Relaxed structures from a DFT study of these cases:
- the reaction Ni* + Cl* + H(Me2amd)(g) → Ni(Me2amd)* + HCl(g) (Me2amd = N,N'-dimethylacetamidinate) at a top Ni atom (originally bonded to 5 Cl) on NiCl2(10-14)
- the reaction Ni(Me2amd)* + Cl* → Ni vacancy + NiCl(Me2amd)(g) (Me2amd = N,N'-dimethylacetamidinate) at a top Ni atom (originally bonded to 5 Cl) on NiCl2(10-14)
- a top Ni atom (originally bonded to 5 Cl) carrying 1 Me2amd (the surface has 1 Cl fewer; Me2amd = N,N'-dimethylacetamidinate) on NiCl2(10-14)
- the etch reaction NiCl2(s) + H(Me2amd)(g) → NiCl(Me2amd)(g) + HCl(g) (Me2amd = N,N'-dimethylacetamidinate) of bulk NiCl2 (R-3m)
- the reaction Ni* + 2 Cl* + H(Me2amd)(g) → Ni vacancy + NiCl(Me2amd)(g) + HCl(g) (Me2amd = N,N'-dimethylacetamidinate) at a top Ni atom (originally bonded to 5 Cl) on NiCl2(10-14)
- the reaction Ni* + 2 Cl* → Ni vacancy + NiCl2(g) at a top Ni atom (originally bonded to 5 Cl) on NiCl2(10-14)

They can include metastable forms and reference structures, such as a clean host or a free molecule. Learned potentials proposed many of the starting structures, and made any amorphous part.

A slab (C4Cl47H9N2Ni24, net moment 48 μB), relaxed in r2SCAN+rVV10 with the first 18 atoms held:
86
Lattice="12.4831 0 0 -4.6805 11.5724 0 0 0 27.5" pbc="T T F"
Cl 9.55 1.821 6
Cl 6.689 3.749 6
Cl 3.828 5.678 6
Cl 0.968 7.607 6
Cl -1.893 9.536 6
Cl 7.73 11.464 6
Cl 4.924 1.132 6.312
Cl 2.064 3.06 6.312
Cl -0.797 4.989 6.312
Cl 8.825 6.918 6.312
Cl 5.965 8.847 6.312
Cl 3.104 10.775 6.312
Ni 7.295 1.563 6.384
Ni 4.435 3.492 6.384
Ni 1.574 5.42 6.384
Ni -1.287 7.349 6.384
Ni 8.336 9.278 6.384
Ni 5.475 11.207 6.384
Ni 4.866 1.048 8.722
Cl 7.231 1.454 8.703
Ni 2.011 2.981 8.721
Cl 4.376 3.386 8.696
Ni -0.849 4.916 8.732
Cl 1.511 5.325 8.695
Ni 8.771 6.831 8.724
Cl -1.359 7.259 8.697
Cl 3.546 8.35 8.738
Ni 5.903 8.749 8.701
Cl 8.258 9.177 8.701
Ni 3.043 10.686 8.711
Cl 5.403 11.096 8.706
Cl 2.508 0.648 8.793
Cl -0.339 2.588 8.806
Cl 9.292 4.505 8.801
Cl 6.421 6.416 8.752
Cl 0.686 10.289 8.764
Cl 4.85 0.991 11.109
Cl 2.026 2.954 11.094
Cl -0.865 4.922 11.114
Ni 6.38 6.351 11.143
Cl 8.718 6.805 11.11
Ni 3.494 8.268 11.115
Cl 5.849 8.668 11.079
Cl 3.002 10.607 11.099
Ni 2.489 0.627 11.191
Ni -0.335 2.597 11.211
Cl 6.915 4.034 11.221
Ni 9.275 4.48 11.215
Cl 4.013 5.933 11.163
Cl 1.132 7.887 11.174
Cl -1.719 9.851 11.244
Ni 0.647 10.235 11.152
Cl 0.114 0.24 11.346
Cl 9.818 2.172 11.366
H 5.345 10.555 12.83
Ni 6.88 3.964 13.54
Ni 3.949 5.829 13.481
Ni 1.068 7.788 13.491
Cl 3.433 8.171 13.533
Cl 2.555 0.61 13.599
Cl -0.175 2.709 13.569
Cl 9.204 4.549 13.615
Cl 6.302 6.329 13.56
Ni -1.736 9.82 13.567
Cl 0.65 10.165 13.569
Ni 0.137 0.353 13.69
Ni 9.915 2.223 13.8
Cl 4.606 3.676 13.918
Cl 1.686 5.603 13.898
C 5.294 10.677 13.908
Cl 7.549 1.829 14
Cl -1.178 7.608 13.951
Cl 8.505 9.678 14.11
H 4.24 10.746 14.192
N 10.673 0.337 14.262
H 5.732 9.786 14.37
C 10.582 0.68 15.618
N 10.271 1.921 15.763
H 6.893 10.534 16.403
C 6.103 11.23 16.688
H 5.185 10.648 16.809
C 10.157 2.644 16.999
H 10.788 3.534 16.95
H 9.124 2.982 17.117
H 11.026 0.108 17.648
H 10.435 2.056 17.876

A slab (C4Cl47H9N2Ni24, net moment 48 μB), relaxed in r2SCAN+rVV10 with the first 18 atoms held:
86
Lattice="12.4831 0 0 -4.6805 11.5724 0 0 0 27.5" pbc="T T F"
Cl 9.55 1.821 6
Cl 6.689 3.749 6
Cl 3.828 5.678 6
Cl 0.968 7.607 6
Cl -1.893 9.536 6
Cl 7.73 11.464 6
Cl 4.924 1.132 6.312
Cl 2.064 3.06 6.312
Cl -0.797 4.989 6.312
Cl 8.825 6.918 6.312
Cl 5.965 8.847 6.312
Cl 3.104 10.775 6.312
Ni 7.295 1.563 6.384
Ni 4.435 3.492 6.384
Ni 1.574 5.42 6.384
Ni -1.287 7.349 6.384
Ni 8.336 9.278 6.384
Ni 5.475 11.207 6.384
Ni 4.866 1.047 8.723
Cl 7.23 1.456 8.703
Ni 2.01 2.983 8.721
Cl 4.372 3.385 8.696
Ni -0.847 4.917 8.731
Cl 1.514 5.329 8.695
Ni 8.771 6.832 8.724
Cl -1.359 7.258 8.698
Cl 3.545 8.352 8.741
Ni 5.904 8.752 8.701
Cl 8.26 9.177 8.701
Ni 3.043 10.689 8.71
Cl 5.404 11.098 8.705
Cl 2.507 0.646 8.794
Cl -0.336 2.591 8.803
Cl 9.292 4.505 8.804
Cl 6.422 6.417 8.752
Cl 0.685 10.29 8.764
Cl 4.849 0.99 11.11
Cl 2.025 2.954 11.095
Cl -0.86 4.922 11.113
Ni 6.378 6.35 11.143
Cl 8.718 6.804 11.11
Ni 3.493 8.27 11.114
Cl 5.852 8.668 11.078
Cl 3.002 10.609 11.098
Ni 2.486 0.627 11.192
Ni -0.334 2.598 11.214
Cl 6.909 4.034 11.219
Ni 9.276 4.482 11.214
Cl 4.01 5.935 11.163
Cl 1.125 7.892 11.173
Cl -1.722 9.853 11.245
Ni 0.646 10.236 11.153
Cl 0.111 0.242 11.347
Cl 9.82 2.175 11.363
H 5.36 10.541 12.839
Ni 6.872 3.965 13.536
Ni 3.945 5.828 13.479
Ni 1.062 7.793 13.49
Cl 3.429 8.176 13.528
Cl 2.551 0.612 13.599
Cl -0.174 2.71 13.575
Cl 9.203 4.548 13.611
Cl 6.298 6.329 13.559
Ni -1.741 9.822 13.568
Cl 0.646 10.168 13.57
Ni 0.135 0.357 13.694
Ni 9.912 2.223 13.795
Cl 4.599 3.676 13.925
Cl 1.68 5.609 13.894
C 5.292 10.679 13.915
Cl 7.546 1.829 13.988
Cl -1.183 7.611 13.953
Cl 8.5 9.682 14.111
H 4.233 10.758 14.182
N 10.672 0.34 14.265
H 5.717 9.793 14.396
C 10.575 0.686 15.619
N 10.254 1.925 15.761
H 6.83 10.494 16.371
C 6.112 11.246 16.697
H 5.171 10.732 16.912
C 10.127 2.64 17.001
H 9.153 3.133 17.019
H 10.889 3.423 17.048
H 11.145 0.132 17.618
H 10.213 2.003 17.883

A slab (C4Cl47H9N2Ni24, net moment 48 μB), relaxed in r2SCAN+rVV10 with the first 18 atoms held:
86
Lattice="12.4831 0 0 -4.6805 11.5724 0 0 0 27.5" pbc="T T F"
Cl 9.55 1.821 6
Cl 6.689 3.749 6
Cl 3.828 5.678 6
Cl 0.968 7.607 6
Cl -1.893 9.536 6
Cl 7.73 11.464 6
Cl 4.924 1.132 6.312
Cl 2.064 3.06 6.312
Cl -0.797 4.989 6.312
Cl 8.825 6.918 6.312
Cl 5.965 8.847 6.312
Cl 3.104 10.775 6.312
Ni 7.295 1.563 6.384
Ni 4.435 3.492 6.384
Ni 1.574 5.42 6.384
Ni -1.287 7.349 6.384
Ni 8.336 9.278 6.384
Ni 5.475 11.207 6.384
Ni 4.869 1.047 8.723
Cl 7.229 1.456 8.704
Ni 2.013 2.981 8.721
Cl 4.375 3.388 8.696
Ni -0.847 4.915 8.732
Cl 1.509 5.328 8.696
Ni 8.773 6.83 8.724
Cl -1.361 7.261 8.698
Cl 3.552 8.346 8.737
Ni 5.905 8.749 8.701
Cl 8.255 9.178 8.702
Ni 3.045 10.685 8.711
Cl 5.4 11.099 8.706
Cl 2.515 0.644 8.793
Cl -0.334 2.585 8.808
Cl 9.298 4.501 8.803
Cl 6.428 6.412 8.752
Cl 0.692 10.285 8.764
Cl 4.855 0.988 11.11
Cl 2.031 2.951 11.093
Cl -0.861 4.92 11.115
Ni 6.382 6.35 11.142
Cl 8.724 6.803 11.11
Ni 3.496 8.267 11.115
Cl 5.854 8.665 11.078
Cl 3.007 10.602 11.099
Ni 2.492 0.625 11.19
Ni -0.332 2.596 11.213
Cl 6.915 4.035 11.221
Ni 9.277 4.48 11.217
Cl 4.012 5.935 11.163
Cl 1.131 7.887 11.174
Cl -1.718 9.85 11.245
Ni 0.65 10.233 11.152
Cl 0.117 0.24 11.347
Cl 9.819 2.173 11.369
H 5.351 10.561 12.82
Ni 6.883 3.964 13.54
Ni 3.951 5.831 13.482
Ni 1.069 7.787 13.491
Cl 3.434 8.171 13.535
Cl 2.557 0.611 13.599
Cl -0.173 2.708 13.572
Cl 9.205 4.548 13.616
Cl 6.303 6.33 13.56
Ni -1.734 9.82 13.567
Cl 0.652 10.165 13.569
Ni 0.141 0.354 13.692
Ni 9.916 2.22 13.801
Cl 4.609 3.678 13.917
Cl 1.688 5.603 13.9
C 5.3 10.675 13.899
Cl 7.548 1.827 14.001
Cl -1.176 7.608 13.95
Cl 8.509 9.678 14.111
H 4.246 10.74 14.184
N 10.677 0.334 14.261
H 5.74 9.782 14.354
C 10.576 0.672 15.617
N 10.267 1.913 15.763
H 6.87 10.518 16.405
C 6.081 11.217 16.684
H 5.158 10.639 16.791
H 10.698 3.556 16.944
C 10.131 2.625 17.005
H 9.082 2.889 17.149
H 10.993 0.09 17.649
H 10.472 2.056 17.872

A slab (C4Cl47H9N2Ni24, net moment 46 μB), relaxed in r2SCAN+rVV10 with the first 18 atoms held:
86
Lattice="12.4831 0 0 -4.6805 11.5724 0 0 0 27.5" pbc="T T F"
Cl 9.55 1.821 6
Cl 6.689 3.749 6
Cl 3.828 5.678 6
Cl 0.968 7.607 6
Cl -1.893 9.536 6
Cl 7.73 11.464 6
Cl 4.924 1.132 6.312
Cl 2.064 3.06 6.312
Cl -0.797 4.989 6.312
Cl 8.825 6.918 6.312
Cl 5.965 8.847 6.312
Cl 3.104 10.775 6.312
Ni 7.295 1.563 6.384
Ni 4.435 3.492 6.384
Ni 1.574 5.42 6.384
Ni -1.287 7.349 6.384
Ni 8.336 9.278 6.384
Ni 5.475 11.207 6.384
Ni 4.864 1.044 8.713
Cl 7.22 1.453 8.705
Ni 2.006 2.979 8.72
Cl 4.369 3.383 8.705
Ni -0.85 4.912 8.713
Cl 1.516 5.32 8.695
Ni 8.775 6.841 8.732
Cl -1.35 7.26 8.695
Ni 5.909 8.757 8.724
Cl 8.261 9.184 8.7
Cl 0.685 10.279 8.744
Ni 3.043 10.68 8.702
Cl 5.397 11.1 8.702
Cl 2.508 0.643 8.769
Cl -0.34 2.577 8.766
Cl 9.282 4.523 8.787
Cl 6.43 6.428 8.804
Cl 3.56 8.343 8.755
Cl 4.822 0.966 11.107
Cl 1.975 2.917 11.11
Cl -0.836 4.885 11.08
Cl 8.757 6.826 11.122
Ni 3.518 8.278 11.144
Cl 5.857 8.724 11.113
Ni 0.631 10.201 11.121
Cl 2.987 10.596 11.082
Cl 0.094 0.201 11.245
Ni 2.461 0.594 11.153
Cl 9.757 2.163 11.237
Ni -0.396 2.549 11.162
Ni 9.294 4.481 11.195
Cl 4.052 5.957 11.223
Ni 6.416 6.395 11.213
Cl 1.149 7.865 11.171
Cl -1.732 9.819 11.183
Cl 6.958 4.08 11.374
H 7.274 0.865 12.882
Ni 4.014 5.887 13.539
Ni 1.084 7.766 13.487
Ni -1.806 9.732 13.498
Cl 0.568 10.113 13.544
Ni 0.065 0.196 13.563
Cl 2.45 0.537 13.572
Cl -0.367 2.555 13.58
Cl 9.47 4.574 13.571
Cl 6.346 6.459 13.616
Cl 3.441 8.255 13.565
Ni 9.789 2.313 13.792
Ni 7.05 4.135 13.793
Cl 1.739 5.61 13.925
Cl -1.185 7.545 13.903
C 7.184 1.034 13.952
Cl 4.685 3.745 13.993
Cl 8.424 9.559 13.959
Cl 10.301 0.121 14.164
H 6.123 1.149 14.194
N 7.891 2.269 14.281
H 7.576 0.155 14.471
C 7.813 2.641 15.637
N 7.399 3.852 15.754
H 8.523 0.759 16.363
C 8.17 1.71 16.752
C 7.254 4.565 16.994
H 7.863 5.471 16.959
H 6.212 4.877 17.1
H 7.307 1.533 17.399
H 8.96 2.143 17.369
H 7.539 3.973 17.866

A slab (C4Cl47H9N2Ni24, net moment 48 μB), relaxed in r2SCAN+rVV10 with the first 18 atoms held:
86
Lattice="12.4831 0 0 -4.6805 11.5724 0 0 0 27.5" pbc="T T F"
Cl 9.55 1.821 6
Cl 6.689 3.749 6
Cl 3.828 5.678 6
Cl 0.968 7.607 6
Cl -1.893 9.536 6
Cl 7.73 11.464 6
Cl 4.924 1.132 6.312
Cl 2.064 3.06 6.312
Cl -0.797 4.989 6.312
Cl 8.825 6.918 6.312
Cl 5.965 8.847 6.312
Cl 3.104 10.775 6.312
Ni 7.295 1.563 6.384
Ni 4.435 3.492 6.384
Ni 1.574 5.42 6.384
Ni -1.287 7.349 6.384
Ni 8.336 9.278 6.384
Ni 5.475 11.207 6.384
Ni 4.862 1.045 8.711
Cl 7.223 1.453 8.705
Ni 2.005 2.977 8.724
Cl 4.369 3.383 8.705
Ni -0.85 4.91 8.722
Cl 1.516 5.314 8.696
Ni 8.773 6.845 8.732
Cl -1.349 7.253 8.696
Ni 5.909 8.76 8.724
Cl 8.265 9.187 8.698
Cl 0.683 10.281 8.739
Ni 3.042 10.678 8.702
Cl 5.397 11.105 8.702
Cl 2.503 0.648 8.767
Cl -0.354 2.578 8.794
Cl 9.283 4.518 8.807
Cl 6.431 6.435 8.802
Cl 3.558 8.345 8.751
Cl 4.822 0.964 11.1
Cl 1.986 2.921 11.114
Cl -0.836 4.883 11.096
Cl 8.755 6.85 11.116
Ni 3.518 8.281 11.14
Cl 5.857 8.736 11.108
Ni 0.632 10.198 11.115
Cl 2.987 10.597 11.079
Cl 0.099 0.208 11.245
Ni 2.466 0.592 11.154
Ni -0.372 2.556 11.194
Ni 9.286 4.527 11.213
Cl 4.053 5.964 11.219
Ni 6.411 6.41 11.215
Cl 1.15 7.863 11.163
Cl -1.73 9.816 11.173
Cl 9.737 2.171 11.349
Cl 6.955 4.1 11.366
H 7.18 0.895 12.838
Ni 4.019 5.894 13.538
Ni 1.087 7.757 13.479
Ni -1.795 9.716 13.492
Cl 0.57 10.1 13.533
Ni 0.083 0.173 13.566
Cl 2.469 0.52 13.569
Cl -0.308 2.538 13.601
Cl 9.445 4.637 13.572
Cl 6.34 6.479 13.613
Cl 3.44 8.259 13.558
Ni 9.759 2.28 13.695
Ni 7.053 4.149 13.797
C 7.114 1.029 13.915
Cl 1.746 5.606 13.918
Cl -1.177 7.532 13.898
Cl 4.686 3.758 13.996
Cl 8.445 9.533 13.95
Cl 10.323 0.033 14.109
H 6.057 1.105 14.184
N 7.813 2.262 14.265
H 7.542 0.142 14.391
C 7.713 2.609 15.619
N 7.396 3.849 15.759
H 8.671 0.868 16.394
C 7.915 1.594 16.696
H 6.982 1.046 16.858
C 7.266 4.571 16.994
H 7.954 5.42 16.988
H 6.253 4.974 17.059
H 8.208 2.049 17.639
H 7.458 3.961 17.879

A slab (C4Cl47H9N2Ni24, net moment 48 μB), relaxed in r2SCAN+rVV10 with the first 18 atoms held:
86
Lattice="12.4831 0 0 -4.6805 11.5724 0 0 0 27.5" pbc="T T F"
Cl 9.55 1.821 6
Cl 6.689 3.749 6
Cl 3.828 5.678 6
Cl 0.968 7.607 6
Cl -1.893 9.536 6
Cl 7.73 11.464 6
Cl 4.924 1.132 6.312
Cl 2.064 3.06 6.312
Cl -0.797 4.989 6.312
Cl 8.825 6.918 6.312
Cl 5.965 8.847 6.312
Cl 3.104 10.775 6.312
Ni 7.295 1.563 6.384
Ni 4.435 3.492 6.384
Ni 1.574 5.42 6.384
Ni -1.287 7.349 6.384
Ni 8.336 9.278 6.384
Ni 5.475 11.207 6.384
Ni 4.865 1.047 8.722
Cl 7.231 1.452 8.703
Ni 2.011 2.981 8.722
Cl 4.374 3.386 8.695
Ni -0.85 4.916 8.732
Cl 1.508 5.326 8.695
Ni 8.77 6.831 8.724
Cl -1.359 7.259 8.697
Cl 3.543 8.35 8.739
Ni 5.903 8.748 8.701
Cl 8.259 9.177 8.701
Ni 3.042 10.685 8.711
Cl 5.402 11.095 8.705
Cl 2.506 0.646 8.796
Cl -0.339 2.589 8.807
Cl 9.293 4.505 8.8
Cl 6.421 6.416 8.75
Cl 0.684 10.288 8.764
Cl 4.85 0.991 11.11
Cl 2.025 2.957 11.095
Cl -0.866 4.924 11.115
Ni 6.379 6.349 11.141
Cl 8.717 6.804 11.109
Ni 3.493 8.268 11.115
Cl 5.849 8.666 11.077
Cl 2.999 10.607 11.1
Ni 2.488 0.628 11.193
Ni -0.334 2.599 11.213
Cl 6.915 4.033 11.22
Ni 9.274 4.481 11.216
Cl 4.012 5.933 11.163
Cl 1.13 7.888 11.175
Cl -1.718 9.851 11.248
Ni 0.646 10.236 11.152
Cl 0.114 0.242 11.35
Cl 9.819 2.175 11.365
H 5.36 10.564 12.813
Ni 6.879 3.964 13.54
Ni 3.948 5.827 13.48
Ni 1.068 7.787 13.492
Cl 3.434 8.171 13.533
Cl 2.558 0.612 13.599
Cl -0.174 2.713 13.572
Cl 9.204 4.548 13.616
Cl 6.302 6.327 13.559
Ni -1.736 9.823 13.571
Cl 0.651 10.165 13.569
Ni 0.138 0.356 13.693
Ni 9.916 2.224 13.799
Cl 4.606 3.674 13.921
Cl 1.684 5.603 13.898
C 5.296 10.68 13.892
Cl 7.549 1.827 13.992
Cl -1.178 7.611 13.954
Cl 8.507 9.682 14.121
H 4.239 10.747 14.164
N 10.672 0.338 14.259
H 5.729 9.787 14.353
C 10.566 0.675 15.615
N 10.261 1.917 15.762
H 6.859 10.526 16.417
C 6.06 11.219 16.683
H 5.14 10.634 16.77
H 10.625 3.59 16.922
C 10.119 2.627 17.004
H 9.058 2.827 17.181
H 10.95 0.092 17.652
H 10.521 2.086 17.863

A slab (C4Cl47H9N2Ni24, net moment 48 μB), relaxed in r2SCAN+rVV10 with the first 18 atoms held:
86
Lattice="12.4831 0 0 -4.6805 11.5724 0 0 0 27.5" pbc="T T F"
Cl 9.55 1.821 6
Cl 6.689 3.749 6
Cl 3.828 5.678 6
Cl 0.968 7.607 6
Cl -1.893 9.536 6
Cl 7.73 11.464 6
Cl 4.924 1.132 6.312
Cl 2.064 3.06 6.312
Cl -0.797 4.989 6.312
Cl 8.825 6.918 6.312
Cl 5.965 8.847 6.312
Cl 3.104 10.775 6.312
Ni 7.295 1.563 6.384
Ni 4.435 3.492 6.384
Ni 1.574 5.42 6.384
Ni -1.287 7.349 6.384
Ni 8.336 9.278 6.384
Ni 5.475 11.207 6.384
Ni 4.864 1.043 8.709
Cl 7.226 1.454 8.706
Ni 2.006 2.977 8.72
Cl 4.37 3.383 8.703
Ni -0.85 4.912 8.72
Cl 1.517 5.316 8.696
Ni 8.774 6.846 8.729
Cl -1.346 7.256 8.695
Cl 3.561 8.345 8.749
Ni 5.911 8.761 8.723
Cl 8.262 9.191 8.699
Cl 0.685 10.279 8.738
Ni 3.042 10.678 8.699
Cl 5.398 11.103 8.702
Cl 2.504 0.646 8.762
Cl -0.351 2.577 8.792
Cl 9.284 4.515 8.804
Cl 6.431 6.437 8.8
Cl 4.821 0.964 11.097
Cl 1.99 2.92 11.108
Cl -0.834 4.88 11.092
Cl 8.758 6.851 11.11
Ni 3.518 8.279 11.141
Cl 5.856 8.734 11.11
Ni 0.631 10.196 11.115
Cl 2.988 10.594 11.076
Cl 0.1 0.21 11.242
Ni 2.467 0.591 11.15
Ni -0.373 2.554 11.19
Ni 9.286 4.525 11.209
Cl 4.051 5.962 11.216
Ni 6.415 6.408 11.213
Cl 1.152 7.86 11.16
Cl -1.732 9.816 11.17
Cl 9.736 2.168 11.346
Cl 6.956 4.1 11.362
H 7.187 0.905 12.821
Ni 4.018 5.894 13.537
Ni 1.086 7.76 13.478
Ni -1.794 9.717 13.486
Cl 0.573 10.101 13.529
Ni 0.084 0.178 13.568
Cl 2.469 0.521 13.568
Cl -0.304 2.54 13.598
Cl 9.445 4.639 13.567
Cl 6.341 6.478 13.61
Cl 3.439 8.258 13.557
Ni 9.759 2.284 13.689
Ni 7.052 4.15 13.795
C 7.116 1.032 13.898
Cl 1.745 5.607 13.91
Cl -1.177 7.532 13.895
Cl 8.442 9.538 13.948
Cl 4.683 3.759 13.994
Cl 10.328 0.035 14.112
H 6.057 1.107 14.162
N 7.812 2.264 14.259
H 7.542 0.143 14.372
C 7.71 2.606 15.614
N 7.398 3.847 15.757
H 8.689 0.882 16.402
C 7.901 1.582 16.684
H 6.98 1.004 16.8
C 7.264 4.565 16.995
H 7.889 5.459 16.959
H 6.227 4.895 17.099
H 8.141 2.031 17.645
H 7.533 3.976 17.874

A slab (C4Cl47H9N2Ni24, net moment 48 μB), relaxed in r2SCAN+rVV10 with the first 18 atoms held:
86
Lattice="12.4831 0 0 -4.6805 11.5724 0 0 0 27.5" pbc="T T F"
Cl 9.55 1.821 6
Cl 6.689 3.749 6
Cl 3.828 5.678 6
Cl 0.968 7.607 6
Cl -1.893 9.536 6
Cl 7.73 11.464 6
Cl 4.924 1.132 6.312
Cl 2.064 3.06 6.312
Cl -0.797 4.989 6.312
Cl 8.825 6.918 6.312
Cl 5.965 8.847 6.312
Cl 3.104 10.775 6.312
Ni 7.295 1.563 6.384
Ni 4.435 3.492 6.384
Ni 1.574 5.42 6.384
Ni -1.287 7.349 6.384
Ni 8.336 9.278 6.384
Ni 5.475 11.207 6.384
Ni 4.866 1.047 8.722
Cl 7.231 1.454 8.703
Ni 2.01 2.981 8.721
Cl 4.375 3.385 8.696
Ni -0.849 4.917 8.732
Cl 1.511 5.325 8.695
Ni 8.771 6.831 8.724
Cl -1.359 7.26 8.698
Cl 3.544 8.35 8.737
Ni 5.903 8.749 8.701
Cl 8.257 9.176 8.702
Ni 3.042 10.686 8.71
Cl 5.403 11.095 8.706
Cl 2.508 0.647 8.794
Cl -0.339 2.588 8.807
Cl 9.293 4.506 8.801
Cl 6.422 6.416 8.75
Cl 0.685 10.289 8.764
Cl 4.85 0.991 11.11
Cl 2.025 2.953 11.095
Cl -0.866 4.921 11.114
Ni 6.38 6.349 11.141
Cl 8.717 6.804 11.109
Ni 3.493 8.267 11.114
Cl 5.849 8.665 11.078
Cl 3.002 10.606 11.098
Ni 2.489 0.627 11.192
Ni -0.336 2.597 11.212
Cl 6.913 4.033 11.219
Ni 9.274 4.479 11.215
Cl 4.012 5.933 11.163
Cl 1.131 7.886 11.174
Cl -1.72 9.852 11.246
Ni 0.647 10.235 11.153
Cl 0.115 0.24 11.348
Cl 9.818 2.171 11.366
H 5.357 10.563 12.812
Ni 6.878 3.963 13.538
Ni 3.948 5.828 13.48
Ni 1.067 7.788 13.491
Cl 3.432 8.17 13.532
Cl 2.556 0.612 13.599
Cl -0.177 2.71 13.571
Cl 9.202 4.547 13.615
Cl 6.3 6.327 13.56
Ni -1.735 9.822 13.569
Cl 0.651 10.166 13.569
Ni 0.137 0.356 13.693
Ni 9.913 2.222 13.799
Cl 4.604 3.675 13.917
Cl 1.684 5.603 13.898
C 5.297 10.677 13.891
Cl 7.545 1.827 13.995
Cl -1.179 7.609 13.952
Cl 8.507 9.682 14.117
H 4.24 10.744 14.167
N 10.672 0.336 14.258
H 5.732 9.784 14.35
C 10.568 0.672 15.615
N 10.258 1.913 15.762
H 6.886 10.538 16.415
C 6.074 11.216 16.68
H 5.164 10.614 16.762
H 10.703 3.548 16.948
C 10.12 2.626 17.002
H 9.073 2.908 17.133
H 10.953 0.088 17.653
H 10.44 2.053 17.874

A molecule (C4ClH9N2Ni, net moment 2 μB), relaxed in r2SCAN+rVV10:
17
C4ClH9N2Ni
Ni 2.091 0.481 0.659
Cl 3.774 1.596 1.208
N 0.894 -0.894 0.213
C 0.751 -2.318 0.054
C -0.125 -0.037 -0.032
C -1.479 -0.48 -0.474
N 0.266 1.192 0.175
C -0.558 2.36 0.01
H 1.692 -2.801 0.307
H 0.499 -2.595 -0.977
H -0.025 -2.731 0.709
H -1.917 -1.148 0.271
H -2.148 0.363 -0.625
H -1.406 -1.047 -1.404
H -1.415 2.362 0.693
H -0.937 2.457 -1.014
H 0.041 3.242 0.226

A molecule (C4ClH9N2Ni), relaxed in r2SCAN+rVV10:
17
C4ClH9N2Ni
Ni -0.45 -0.073 1.989
Cl -0.965 1.043 3.65
N -0.274 -1.225 0.509
C -1.181 -2.134 -0.149
C 0.326 -0.234 -0.135
C 0.437 -0.049 -1.607
N 0.751 0.627 0.796
C 1.001 2.022 0.518
H -2.115 -1.645 -0.45
H -0.722 -2.567 -1.042
H -1.426 -2.949 0.529
H 0.483 -1.008 -2.12
H 1.321 0.534 -1.858
H -0.437 0.49 -1.983
H 1.323 2.508 1.436
H 1.807 2.113 -0.217
H 0.119 2.546 0.135
